Relaxed structures: Pnma PrScO3(001) on R-3m SrCN2(01-12)

1 cell of PrScO3(001) on 2 of SrCN2(01-12), with [100] along [01-1-1]; the film is strained by −1.7% and −4.7% in the plane and +2.8% along its normal. The learned potential PET-MAD placed the film on the substrate, for up to three pairs of terminations. DFT then relaxed up to 6 Å on each side of the interface, with the rest of the substrate held and the rest of the film rigid, and the same atoms of each slab alone.

The interface (12 C, 24 N, 42 O, 14 Pr, 14 Sc and 12 Sr atoms), relaxed in r2SCAN+rVV10:
118
Lattice="0 5.533 0 -7.9044 0 0 0 0 51.2" pbc="T T F"
N -7.903 2.302 6.82
N -3.95 2.302 6.82
C -7.902 1.136 7.173
C -3.95 1.136 7.173
Sr -5.925 3.843 7.217
Sr -1.973 3.843 7.217
N -7.901 5.491 7.556
N -3.949 5.491 7.556
N -5.929 3.756 9.78
N -1.977 3.756 9.78
Sr -3.952 5.396 10.217
Sr 0.001 5.396 10.217
C -5.929 2.625 10.256
C -1.977 2.625 10.256
N -5.929 1.496 10.736
N -1.977 1.496 10.736
N -3.952 5.188 12.849
N 0 5.188 12.849
Sr -5.928 1.298 13.358
Sr -1.976 1.298 13.358
C -3.952 4.065 13.358
C 0 4.065 13.358
N -3.952 2.942 13.866
N 0 2.942 13.866
N -5.928 1.066 15.967
N -1.976 1.066 15.967
Sr -3.952 2.71 16.476
Sr 0 2.71 16.476
C -5.928 5.476 16.476
C -1.976 5.476 16.476
N -5.928 4.354 16.984
N -1.976 4.354 16.984
N -7.897 2.509 19.088
N -3.959 2.509 19.088
C -3.949 1.385 19.583
C -0.003 1.384 19.585
Sr -1.976 4.136 19.593
Sr -5.928 4.153 19.603
N -3.938 0.261 20.082
N -0.014 0.261 20.085
N -5.927 3.908 22.228
N -1.976 3.938 22.209
Sr -3.919 0.086 22.707
Sr -0.032 0.083 22.709
C -5.928 2.792 22.731
C -1.975 2.873 22.826
N -5.928 1.658 23.223
N -1.974 1.804 23.436
O -3.851 0.038 25.126
O -0.1 0.036 25.13
O -5.93 3.533 25.583
Pr -5.929 1.124 25.741
Pr -1.974 1.111 26.055
Sc -7.832 3.86 26.215
Sc -4.026 3.861 26.204
O -1.977 3.538 26.406
O -7.57 2.046 27.255
O -4.286 2.049 27.255
O -4.26 4.707 27.938
O -7.61 4.704 27.954
O -1.977 0.751 28.393
Sc -3.955 0.926 28.964
Sc -0.002 0.932 28.979
Pr -5.93 3.442 28.986
Pr -1.981 3.899 29.005
O -5.928 1.078 29.558
O -3.522 2.521 30.207
O -0.423 2.556 30.184
O -3.541 5.295 30.652
O -0.427 5.345 30.689
O -5.925 3.851 31.273
Pr -1.99 1.123 31.821
Pr -5.898 0.731 31.916
Sc -7.894 3.694 31.866
Sc -3.942 3.694 31.867
O -1.962 3.545 32.459
O -7.464 2.041 33.048
O -4.348 2.094 33.086
O -4.345 4.861 33.53
O -7.461 4.81 33.565
O -1.962 0.782 34.156
Sc -7.896 0.927 34.749
Sc -3.944 0.927 34.749
Pr -5.896 3.497 34.701
Pr -1.988 3.889 34.795
O -5.926 1.083 35.341
O -0.419 2.582 35.924
O -3.54 2.529 35.964
O -3.541 5.295 36.415
O -0.427 5.345 36.452
O -5.925 3.851 37.036
Pr -1.99 1.123 37.584
Sc -7.894 3.694 37.628
Sc -3.942 3.694 37.63
Pr -5.898 0.731 37.679
O -1.962 3.545 38.222
O -7.464 2.041 38.81
O -4.348 2.094 38.849
O -7.434 4.816 39.309
O -4.394 4.854 39.285
O -1.959 0.768 39.948
Sc -7.888 0.903 40.513
Sc -3.931 0.908 40.526
Pr -5.906 3.546 40.545
Pr -1.957 3.865 40.55
O -5.91 1.155 41.096
O -3.527 2.544 41.718
O -0.362 2.56 41.692
O -3.624 5.194 42.133
O -0.298 5.208 42.141
O -5.911 3.85 43.306
Pr -5.916 0.816 43.427
Sc -3.848 3.494 43.429
Sc -0.07 3.497 43.418
Pr -1.963 0.822 43.512
O -1.959 4.012 44.044
O -7.822 1.695 44.327
O -4.009 1.688 44.335

The strained slab of Pnma PrScO3(001) alone (42 O, 14 Pr and 14 Sc atoms), relaxed in r2SCAN+rVV10:
70
Lattice="0 5.533 0 -7.9044 0 0 0 0 33.6" pbc="T T F"
O -3.866 0.193 7.253
O -0.058 0.183 7.263
O -5.923 3.37 7.52
Pr -5.916 1.055 8.09
Sc -7.808 3.911 8.14
Sc -4.043 3.919 8.129
Pr -1.961 1.092 8.167
O -1.973 3.552 8.314
O -7.598 2.216 9.447
O -4.247 2.243 9.46
O -4.41 4.885 9.826
O -7.503 4.851 9.866
O -1.98 0.699 10.444
Sc -3.958 0.952 11.043
Pr -5.932 3.513 11.002
Pr -1.981 3.851 10.991
Sc -7.904 0.954 11.057
O -5.929 1.117 11.621
O -0.465 2.581 12.24
O -3.479 2.543 12.269
O -3.542 5.308 12.703
O -0.427 5.358 12.739
O -5.925 3.864 13.323
Pr -1.99 1.135 13.871
Sc -7.894 3.707 13.916
Sc -3.942 3.706 13.918
Pr -5.898 0.744 13.967
O -1.962 3.557 14.51
O -7.465 2.054 15.098
O -4.348 2.107 15.136
O -7.461 4.823 15.615
O -4.345 4.873 15.58
O -1.962 0.795 16.206
Sc -7.896 0.94 16.799
Sc -3.944 0.939 16.799
Pr -5.896 3.51 16.751
Pr -1.988 3.902 16.846
O -5.926 1.096 17.392
O -3.54 2.542 18.014
O -0.419 2.595 17.974
O -3.542 5.308 18.466
O -0.427 5.358 18.502
O -5.925 3.864 19.086
Pr -1.99 1.135 19.634
Pr -5.898 0.744 19.73
Sc -7.894 3.707 19.679
Sc -3.942 3.706 19.681
O -1.962 3.557 20.272
O -7.465 2.054 20.861
O -4.348 2.107 20.899
O -4.395 4.867 21.336
O -7.434 4.829 21.359
O -1.96 0.781 21.999
Sc -7.888 0.916 22.563
Sc -3.931 0.921 22.576
Pr -5.906 3.559 22.595
Pr -1.957 3.878 22.601
O -5.911 1.168 23.146
O -0.362 2.573 23.743
O -3.528 2.557 23.768
O -3.624 5.207 24.184
O -0.298 5.221 24.191
O -5.911 3.863 25.357
Pr -5.916 0.829 25.477
Sc -3.848 3.507 25.479
Sc -0.07 3.51 25.468
Pr -1.963 0.835 25.562
O -1.959 4.025 26.094
O -7.822 1.708 26.377
O -4.009 1.701 26.386
